Relaxed crystal structures

Na3Fe7O12 (C2/m), relaxed in r2SCAN+U:
{"group": "C2/m", "cell": {"a": 10.396, "b": 9.041, "c": 5.222, "beta": 100.92}, "sites": [["Fe", "2a", 0, 0, 0], ["Na", "4g", 0, 0.3386, 0], ["Na", "2d", 0, 0.5, 0.5], ["Fe", "4i", 0.229, 0, 0.7305], ["Fe", "8j", 0.249, 0.3334, 0.7459], ["O", "4i", 0.1319, 0, 0.3441], ["O", "8j", 0.1317, 0.1569, 0.8961], ["O", "8j", 0.1612, 0.3412, 0.3732], ["O", "4i", 0.1509, 0.5, 0.8782]]}

Na3Fe5O9 (P-1), relaxed in r2SCAN+U:
{"group": "P-1", "cell": {"a": 5.221, "b": 13.9, "c": 6.969, "alpha": 48.1, "beta": 81.91, "gamma": 78.68}, "sites": [["Fe", "1a", 0, 0, 0], ["Fe", "1g", 0, 0.5, 0.5], ["Fe", "2i", 0.2285, 0.0554, 0.5084], ["Fe", "2i", 0.3381, 0.8452, 0.4613], ["Fe", "2i", 0.8859, 0.7254, 0.4852], ["Fe", "2i", 0.4474, 0.6147, 0.4858], ["Na", "2i", 0.8892, 0.221, 0.0106], ["Na", "2i", 0.3394, 0.3235, 0.0118], ["Na", "2i", 0.7775, 0.4427, 0.0054], ["O", "2i", 0.6946, 0.9115, 0.2636], ["O", "2i", 0.0922, 0.0154, 0.2619], ["O", "2i", 0.2008, 0.8104, 0.2563], ["O", "2i", 0.5664, 0.1192, 0.3303], ["O", "2i", 0.7799, 0.675, 0.2955], ["O", "2i", 0.0048, 0.2306, 0.3091], ["O", "2i", 0.3388, 0.569, 0.2902], ["O", "2i", 0.4553, 0.3365, 0.3202], ["O", "2i", 0.8877, 0.4523, 0.303]]}

NaFe5O8 (C2/m), relaxed in r2SCAN+U:
{"group": "C2/m", "cell": {"a": 10.153, "b": 6.045, "c": 6.068, "beta": 125.29}, "sites": [["Fe", "2a", 0, 0, 0], ["Na", "2b", 0, 0.5, 0], ["Fe", "2c", 0, 0, 0.5], ["Fe", "2d", 0, 0.5, 0.5], ["Fe", "4f", 0.25, 0.25, 0.5], ["O", "4i", 0.2517, 0, 0.2735], ["O", "8j", 0.0072, 0.2391, 0.2678], ["O", "4i", 0.7652, 0, 0.3084]]}

Na4Fe7O12 (C2), relaxed in r2SCAN+U:
{"group": "C2", "cell": {"a": 10.679, "b": 9.041, "c": 5.223, "beta": 100.7}, "sites": [["Fe", "2a", 0, 0.995, 0], ["Na", "2a", 0, 0.3398, 0], ["Na", "2a", 0, 0.6725, 0], ["Na", "2b", 0, 0.5173, 0.5], ["Na", "2b", 0, 0.1696, 0.5], ["Fe", "4c", 0.2423, 0.0021, 0.7466], ["Fe", "4c", 0.2514, 0.3371, 0.7466], ["Fe", "4c", 0.246, 0.672, 0.7494], ["O", "4c", 0.1368, 1.0059, 0.3465], ["O", "4c", 0.1405, 0.166, 0.8824], ["O", "4c", 0.1432, 0.8398, 0.8872], ["O", "4c", 0.1518, 0.3407, 0.3804], ["O", "4c", 0.1566, 0.6641, 0.3785], ["O", "4c", 0.1486, 0.5037, 0.8815]]}

Na4Fe7O12 (C2), relaxed in r2SCAN:
{"group": "C2", "cell": {"a": 10.469, "b": 9.085, "c": 5.22, "beta": 100.2}, "sites": [["Fe", "2a", 0, 0.995, 0], ["Na", "2a", 0, 0.338, 0], ["Na", "2a", 0, 0.6641, 0], ["Na", "2b", 0, 0.5124, 0.5], ["Na", "2b", 0, 0.1708, 0.5], ["Fe", "4c", 0.2398, -0.0019, 0.7546], ["Fe", "4c", 0.2578, 0.338, 0.7384], ["Fe", "4c", 0.2477, 0.6683, 0.7503], ["O", "4c", 0.1291, 0.0001, 0.3487], ["O", "4c", 0.1324, 0.1551, 0.8942], ["O", "4c", 0.1417, 0.8331, 0.8964], ["O", "4c", 0.1543, 0.3396, 0.3808], ["O", "4c", 0.1625, 0.6566, 0.3789], ["O", "4c", 0.1495, 0.4994, 0.8781]]}

FeOF (Cmmm), relaxed in r2SCAN+U:
{"group": "Cmmm", "cell": {"a": 6.265, "b": 6.983, "c": 3.024}, "sites": [["Fe", "2a", 0, 0, 0], ["Fe", "2c", 0.5, 0, 0.5], ["O", "4g", 0.2979, 0, 0], ["F", "4j", 0, 0.1972, 0.5]]}

NaFe2O3 (Pc), relaxed in r2SCAN+U:
{"group": "Pc", "cell": {"a": 7.797, "b": 6.174, "c": 5.282, "beta": 90.01}, "sites": [["Na", "2a", 0, 0.1227, 0], ["Na", "2a", 0.0051, 0.3683, 0.5002], ["Fe", "2a", 0.3306, 0.3708, 0.8376], ["Fe", "2a", 0.3389, 0.1236, 0.3236], ["Fe", "2a", 0.667, 0.1263, 0.6612], ["Fe", "2a", 0.6746, 0.3758, 0.1659], ["O", "2a", 0.2046, 0.389, 0.1588], ["O", "2a", 0.207, 0.1296, 0.6796], ["O", "2a", 0.4997, 0.3885, 0.4785], ["O", "2a", 0.5072, 0.1526, 0.9821], ["O", "2a", 0.7979, 0.1365, 0.3305], ["O", "2a", 0.8013, 0.3886, 0.8415]]}

Na3Fe6O10 (C2/c), relaxed in r2SCAN+U:
{"group": "C2/c", "cell": {"a": 5.21, "b": 15.056, "c": 10.937, "beta": 107.26}, "sites": [["Fe", "4e", 0, 0.2942, 0.25], ["Na", "4e", 0, 0.8971, 0.25], ["Na", "4e", 0, 0.507, 0.25], ["Na", "4e", 0, 0.1034, 0.25], ["Fe", "4a", 0, 0, 0], ["Fe", "8f", 0.5009, 0.2994, 0.4953], ["Fe", "8f", 0.0044, 0.3993, 0.5056], ["O", "8f", 0.7895, 0.3004, 0.3932], ["O", "8f", 0.2556, 0.3957, 0.3902], ["O", "8f", 0.2543, 0.2037, 0.3929], ["O", "8f", 0.7658, 0.5015, 0.3972], ["O", "8f", 0.7765, 0.0998, 0.4045]]}

Ca2Fe7O12 (C2/m), relaxed in r2SCAN+U:
{"group": "C2/m", "cell": {"a": 10.812, "b": 9.116, "c": 5.191, "beta": 103.62}, "sites": [["Fe", "2a", 0, 0, 0], ["Ca", "4g", 0, 0.3309, 0], ["Fe", "4i", 0.2225, 0, 0.7253], ["Fe", "8j", 0.2381, 0.3349, 0.7405], ["O", "4i", 0.1412, 0, 0.3332], ["O", "8j", 0.1384, 0.165, 0.8824], ["O", "8j", 0.1654, 0.3388, 0.3612], ["O", "4i", 0.1463, 0.5, 0.8828]]}

Na3Fe6O10 (Cm), relaxed in r2SCAN+U:
{"group": "Cm", "cell": {"a": 10.574, "b": 6.017, "c": 13.713, "beta": 104.74}, "sites": [["Na", "2a", 0, 0, 0], ["Na", "2a", 0.2016, 0, 0.604], ["Na", "4b", 0.2475, 0.2501, 0.9981], ["Na", "4b", 0.4485, 0.2526, 0.6032], ["Fe", "2a", 0.099, 0, 0.8006], ["Fe", "2a", 0.3031, 0, 0.3976], ["Fe", "2a", 0.3998, 0, 0.1944], ["Fe", "2a", 0.5989, 0, 0.8001], ["Fe", "2a", 0.8006, 0, 0.3979], ["Fe", "2a", 0.8998, 0, 0.2008], ["Fe", "4b", 0.0554, 0.252, 0.4049], ["Fe", "4b", 0.1478, 0.2544, 0.1987], ["Fe", "4b", 0.3492, 0.2501, 0.801], ["O", "2a", 0.0988, 0, 0.3005], ["O", "2a", 0.2132, 0, 0.125], ["O", "2a", 0.2901, 0, 0.8792], ["O", "2a", 0.4053, 0, 0.7186], ["O", "2a", 0.4868, 0, 0.4718], ["O", "2a", 0.5858, 0, 0.3026], ["O", "2a", 0.718, 0, 0.1347], ["O", "2a", 0.7928, 0, 0.8823], ["O", "2a", 0.9073, 0, 0.7214], ["O", "2a", 0.9989, 0, 0.475], ["O", "4b", 0.0445, 0.2439, 0.8789], ["O", "4b", 0.153, 0.2438, 0.7219], ["O", "4b", 0.2389, 0.2376, 0.4685], ["O", "4b", 0.3581, 0.2448, 0.3037], ["O", "4b", 0.4524, 0.2577, 0.13]]}

Na3Fe6O10 (Pna21), relaxed in r2SCAN+U:
{"group": "Pna2_1", "cell": {"a": 28.185, "b": 6.92, "c": 5.379}, "sites": [["Fe", "4a", 0.0149, 0.1241, 0.0023], ["Fe", "4a", 0.2186, 0.0973, -0.0033], ["Fe", "4a", 0.4127, 0.126, -0.0038], ["Fe", "4a", 0.6165, 0.134, -0.0019], ["Fe", "4a", 0.8113, 0.1444, 0], ["Na", "4a", 0.0858, 0.1265, 0.489], ["Fe", "4a", 0.2862, 0.0783, 0.5066], ["Na", "4a", 0.483, 0.1176, 0.489], ["Na", "4a", 0.8828, 0.1319, 0.488], ["O", "4a", 0.0097, 0.094, 0.3462], ["O", "4a", 0.2222, 0.0557, 0.3374], ["O", "4a", 0.4072, 0.084, 0.337], ["O", "4a", 0.6068, 0.09, 0.3297], ["O", "4a", 0.804, 0.1379, 0.3513], ["O", "4a", 0.0794, 0.1509, 0.9151], ["O", "4a", 0.2795, 0.1393, 0.8583], ["O", "4a", 0.4769, 0.1639, 0.9167], ["O", "4a", 0.6828, 0.1737, 0.9421], ["O", "4a", 0.8748, 0.1551, 0.9169]]}
